Relaxed structures: Ag3Sn with Pb on 3 of 6 Sn sites

The cell and atoms relaxed within their starting symmetry. The learned potential PET-MAD chose the sites of any additives.

The crystal (Ag18Pb3Sn3), relaxed in r2SCAN:
24
Lattice="7.175 -0.011 0.037 3.2863 7.0249 0.0191 0.6259 1.6023 9.2508" pbc="T T T"
Ag 4.633 5.058 0.289
Ag 2.426 3.198 0.595
Pb 6.605 2.849 1.057
Ag 4.212 1.022 1.313
Ag 1.389 0.715 1.943
Pb 9.475 5.846 2.077
Ag 6.444 5.548 2.573
Ag 4.243 3.604 2.88
Ag 8.528 3.302 3.46
Ag 6.243 1.381 3.714
Sn 3.292 1.095 4.166
Ag 4.247 6.232 4.442
Ag 8.502 5.917 4.959
Sn 6.202 3.999 5.13
Ag 3.219 3.761 5.615
Ag 0.94 1.782 5.873
Ag 5.188 1.485 6.416
Ag 6.211 6.572 6.72
Sn 3.254 6.307 7.256
Ag 8.09 4.422 7.391
Ag 5.201 4.106 7.934
Pb 2.839 2.217 8.263
Ag 6.984 1.916 8.622
Ag 8.108 7.009 8.958
